Relaxed surfaces of YP4Na2Ru4 (I4/mmm)

Miller indices refer to the conventional cell with roughly a = 4.0 Å, c = 22.5 Å. A slab's termination, or an adsorbate's site, needn't be the most stable one. Unless it was free, the lattice is the bulk crystal's, which may come from another functional.

A (001) slab (2 Na, 4 P, 4 Ru and 1 Y atoms), relaxed in r2SCAN:
11
Lattice="4.0407 0 0 0 4.0407 0 0 0 24.7411" pbc="T T F"
Na 0 0 7.653
P 2.02 2.02 8.782
Ru 2.02 0 10
Ru 0 2.02 10
P 0 0 11.112
Y 2.02 2.02 12.371
P 0 0 13.629
Ru 2.02 0 14.741
Ru 0 2.02 14.741
P 2.02 2.02 15.959
Na 0 0 17.088

A (100) slab (12 Na, 24 P, 24 Ru and 6 Y atoms), relaxed in r2SCAN:
66
Lattice="4.0407 0 0 0 22.6724 0 0 0 25.4018" pbc="T T F"
Na 0 6.569 7.224
Na 0 16.103 7.224
P 0 10.084 7.476
P 0 12.589 7.476
Y 0 0 7.611
P 0 3.074 7.554
Ru 2.02 9.03 7.581
Ru 2.02 13.642 7.581
P 0 19.598 7.554
Ru 2.02 2.187 7.932
Ru 2.02 20.485 7.932
P 2.02 7.704 9.444
Y 2.02 11.336 9.379
P 2.02 14.969 9.444
Ru 0 8.9 9.486
Ru 0 13.772 9.486
Na 2.02 4.611 9.55
Na 2.02 18.061 9.55
P 2.02 1.2 9.936
Ru 0 2.27 9.892
Ru 0 20.402 9.892
P 2.02 21.473 9.936
Na 0 6.56 11.534
Ru 2.02 8.911 11.493
P 0 10.023 11.466
P 0 12.65 11.466
Ru 2.02 13.761 11.493
Na 0 16.113 11.534
P 0 3.57 11.835
P 0 19.103 11.835
Y 0 0 11.948
Ru 2.02 2.396 11.905
Ru 2.02 20.276 11.905
Ru 0 8.94 13.497
Y 2.02 11.336 13.454
Ru 0 13.733 13.497
P 2.02 7.767 13.567
P 2.02 14.906 13.567
P 2.02 1.313 13.936
Ru 0 2.425 13.909
Na 2.02 4.776 13.868
Na 2.02 17.896 13.868
Ru 0 20.247 13.909
P 2.02 21.359 13.936
Ru 2.02 9.066 15.51
P 0 10.137 15.466
P 0 12.536 15.466
Ru 2.02 13.606 15.51
Ru 2.02 2.436 15.916
Na 0 6.725 15.852
Na 0 15.947 15.852
Ru 2.02 20.237 15.916
Y 0 0 16.023
P 0 3.633 15.957
P 0 19.04 15.957
Ru 0 9.149 17.47
Ru 0 13.524 17.47
Ru 0 2.306 17.821
P 2.02 8.262 17.848
Y 2.02 11.336 17.791
P 2.02 14.41 17.848
Ru 0 20.366 17.821
P 2.02 1.253 17.925
P 2.02 21.42 17.925
Na 2.02 4.767 18.178
Na 2.02 17.905 18.178

A (114) slab (10 Na, 20 P, 20 Ru and 5 Y atoms), relaxed in r2SCAN:
55
Lattice="5.7144 0 0 2.8572 12.6951 0 0 0 27.3684" pbc="T T F"
Na 2.857 3.152 6.549
P 5.714 3.177 7.714
P 2.857 10.661 8.171
Ru 1.417 1.649 8.646
Ru 4.297 1.649 8.646
Na 5.714 6.072 8.647
Y 5.714 11.8 8.587
Ru 4.289 9.038 8.892
Ru 7.14 9.038 8.892
P 5.714 0.02 9.283
P 2.857 7.318 9.399
P 2.857 2.028 10.328
P 5.714 9.211 10.622
Na 5.714 3.087 10.749
Ru 1.428 0.276 11.111
Ru 4.286 0.276 11.111
Y 2.857 10.253 11.142
Na 2.857 4.783 11.169
Ru 4.284 7.499 11.259
Ru 7.145 7.499 11.259
P 5.714 11.335 11.824
P 5.714 5.768 11.926
P 5.714 0.623 12.911
P 2.857 7.755 13.06
Na 2.857 1.664 13.36
Ru 4.281 11.592 13.626
Ru 7.148 11.592 13.626
Ru 1.433 6.081 13.742
Ru 4.281 6.081 13.742
Y 5.714 8.837 13.684
Na 5.714 3.315 14.008
P 2.857 9.919 14.308
P 2.857 4.355 14.457
P 5.714 11.905 15.442
P 5.714 6.338 15.545
Ru 4.284 10.174 16.109
Ru 7.145 10.174 16.109
Na 5.714 0.195 16.2
Y 2.857 7.42 16.226
Ru 1.429 4.702 16.257
Ru 4.285 4.702 16.257
Na 2.857 1.892 16.619
P 5.714 8.463 16.747
P 5.714 2.95 17.04
P 2.857 10.355 17.969
P 2.857 4.958 18.085
Ru 4.289 8.635 18.476
Ru 7.14 8.635 18.476
Ru 1.44 3.329 18.722
Ru 4.275 3.329 18.722
Na 5.714 11.601 18.721
Y 5.714 5.874 18.782
P 2.857 7.013 19.197
P 2.857 1.801 19.654
Na 5.714 1.827 20.819

A (101) slab (6 Na, 12 P, 12 Ru and 3 Y atoms), relaxed in r2SCAN:
33
Lattice="4.0407 0 0 -2.0204 11.5148 0 0 0 26.7886" pbc="T T F"
P 2.02 0.909 7.669
Na 2.02 4.326 7.706
Ru 0 1.955 7.946
P 2.02 7.69 8.601
Ru 0 8.502 9.09
Y 2.02 10.675 9.061
Ru 2.02 1.622 9.861
P 0 2.807 10.052
Na 0 5.863 10.405
Ru 2.02 8.18 11.015
P 0 9.251 11.192
P 2.02 0.132 11.608
Ru 0 1.22 11.809
Na 2.02 3.592 12.19
P 2.02 6.639 12.776
Ru 0 7.784 12.988
Y 2.02 10.097 13.394
Ru 2.02 0.895 13.8
P 0 2.04 14.013
Na 0 5.087 14.599
Ru 2.02 7.459 14.98
P 0 8.546 15.181
P 0 10.943 15.597
Ru 0 0.499 15.774
Na 2.02 2.816 16.384
P 2.02 5.872 16.737
Ru 0 7.057 16.927
Ru 2.02 0.177 17.699
Y 2.02 9.519 17.728
P 0 0.989 18.188
Ru 2.02 6.724 18.842
Na 0 4.353 19.083
P 0 7.77 19.12

A (107) slab (10 Na, 20 P, 20 Ru and 5 Y atoms), relaxed in r2SCAN:
55
Lattice="4.0407 0 0 -2.0204 18.1251 0 0 0 31.0251" pbc="T T F"
P 0 12.616 7.975
Na 2.02 10.095 8.056
Ru 2.02 12.868 8.872
Ru 0 11.291 10.037
P 0 8.965 10.221
Y 0 14.392 10.342
P 2.02 16.61 10.316
Na 2.02 6.64 10.556
P 2.02 11.94 10.904
Ru 2.02 9.647 11.191
Ru 0 17.209 11.207
Ru 0 8.038 12.401
Ru 2.02 15.664 12.443
P 0 5.711 12.667
Na 0 0.612 12.788
P 2.02 13.397 12.814
Na 2.02 3.456 12.903
Y 0 11.077 13.073
P 2.02 8.713 13.291
P 0 16.419 13.346
Ru 2.02 6.437 13.629
Ru 0 14.084 13.676
Ru 0 4.827 14.84
Ru 2.02 12.524 14.965
P 0 2.478 15.133
P 2.02 10.25 15.296
Na 2.02 0.198 15.532
Y 0 7.875 15.513
Na 2.02 15.551 15.493
P 2.02 5.5 15.729
P 0 13.271 15.892
Ru 2.02 3.225 16.06
Ru 0 10.922 16.185
Ru 0 1.665 17.35
Ru 2.02 9.312 17.396
P 2.02 7.036 17.734
P 2.02 17.455 17.679
Y 0 4.672 17.952
Na 2.02 12.293 18.122
P 2.02 2.352 18.211
Na 0 15.137 18.237
P 0 10.038 18.358
Ru 2.02 0.086 18.582
Ru 0 7.711 18.624
Ru 2.02 6.103 19.834
Ru 2.02 16.666 19.818
P 2.02 3.809 20.121
Na 2.02 9.109 20.469
Y 0 1.357 20.683
P 0 17.265 20.709
P 0 6.784 20.804
Ru 0 4.458 20.988
Ru 2.02 2.881 22.153
Na 2.02 5.654 22.969
P 0 3.133 23.05

A (104) slab (14 Na, 28 P, 28 Ru and 7 Y atoms), relaxed in r2SCAN:
77
Lattice="4.0407 0 0 0 27.8438 0 0 0 29.3489" pbc="T T F"
P 0 16.427 7.787
Na 2.02 13.99 8.471
Ru 2.02 16.888 8.594
P 2.02 20.858 9.049
P 2.02 1.147 9.364
Y 0 18.724 9.649
Ru 0 21.664 9.756
Na 0 26.608 9.906
Ru 0 15.656 10.117
Ru 0 1.632 10.158
P 0 5.624 10.544
P 2.02 16.499 10.795
Na 2.02 23.61 10.789
P 0 13.451 10.872
Y 2.02 3.497 11.163
Ru 2.02 6.441 11.241
Ru 2.02 20.5 11.349
Ru 2.02 14.343 11.638
Ru 2.02 0.403 11.685
Na 2.02 11.282 11.661
P 0 21.456 12.026
Na 0 8.375 12.294
P 2.02 18.398 12.28
P 0 1.26 12.359
P 2.02 26.06 12.54
Ru 0 5.283 12.846
Ru 0 19.276 12.942
Y 0 16.197 13.102
Ru 0 13.063 13.201
Ru 0 26.977 13.248
P 2.02 6.245 13.509
Na 0 23.9 13.546
P 0 3.192 13.799
P 2.02 13.93 13.896
P 0 10.847 14.051
Na 2.02 21.165 14.32
Ru 2.02 4.082 14.452
Ru 2.02 18.085 14.58
Y 2.02 1.021 14.674
Ru 2.02 11.802 14.769
Ru 2.02 25.804 14.897
Na 2.02 8.721 15.029
P 0 19.039 15.297
P 2.02 15.956 15.452
P 0 26.694 15.55
Na 0 5.987 15.803
P 2.02 23.641 15.84
Ru 0 2.91 16.101
Ru 0 16.824 16.148
Y 0 13.689 16.247
Ru 0 10.61 16.406
Ru 0 24.603 16.503
P 2.02 3.826 16.809
P 0 0.783 16.99
P 2.02 11.488 17.069
Na 0 21.511 17.055
P 0 8.431 17.323
Ru 2.02 1.64 17.664
Ru 2.02 15.544 17.711
Na 2.02 18.605 17.688
Ru 2.02 9.387 18
Ru 2.02 23.445 18.108
Y 2.02 26.39 18.186
P 0 16.436 18.477
Na 2.02 6.277 18.56
P 2.02 13.388 18.554
P 0 24.262 18.805
Ru 0 0.41 19.19
Ru 0 14.23 19.232
Na 0 3.278 19.442
Ru 0 8.222 19.593
Y 0 11.163 19.7
P 2.02 0.895 19.985
P 2.02 9.028 20.3
Ru 2.02 12.998 20.755
Na 2.02 15.896 20.878
P 0 13.459 21.562

A (103) slab (6 Na, 12 P, 12 Ru and 3 Y atoms), relaxed in r2SCAN:
33
Lattice="4.0407 0 0 -2.0204 12.8548 0 0 0 25.8205" pbc="T T F"
P 2.02 4.789 7.627
P 0 9.363 8.313
Na 0 2.47 8.447
Ru 0 5.354 8.362
Ru 2.02 10.253 8.914
Y 2.02 7.317 9.166
Na 0 12.345 9.616
Ru 2.02 4.293 10.01
P 0 5.216 10.59
Ru 0 9.289 10.638
P 2.02 2.198 11.086
P 2.02 10.318 11.19
Ru 0 3.19 11.693
P 0 7.311 11.81
Na 0 0.137 12.33
Ru 2.02 8.267 12.363
Y 2.02 5.234 12.91
Ru 2.02 2.201 13.458
Na 0 10.331 13.49
P 0 3.157 14.01
Ru 0 7.278 14.127
P 2.02 0.15 14.631
P 2.02 8.27 14.735
Ru 0 1.179 15.182
P 0 5.252 15.23
Ru 2.02 6.175 15.81
Na 2.02 10.978 16.205
Y 2.02 3.151 16.654
Ru 2.02 0.215 16.906
Na 0 7.998 17.373
P 0 1.105 17.507
Ru 0 5.114 17.458
P 2.02 5.679 18.193
